Relaxed crystal structures

Y4N3 (R-3m), relaxed in PBEsol:
{"group": "R-3m", "cell": {"a": 3.458, "c": 34.25}, "sites": [["Y", "6c", 0, 0, 0.1189], ["Y", "6c", 0, 0, 0.3727], ["N", "3a", 0, 0, 0], ["N", "6c", 0, 0, 0.2493]]}

Zr4BN3 (C2/m), relaxed in r2SCAN:
{"group": "C2/m", "cell": {"a": 10.935, "b": 3.297, "c": 5.713, "beta": 99.89}, "sites": [["Zr", "4i", 0.3762, 0, 0.1247], ["Zr", "4i", 0.1269, 0, 0.373], ["B", "2d", 0, 0.5, 0.5], ["N", "2a", 0, 0, 0], ["N", "4i", 0.2475, 0, 0.7545]]}
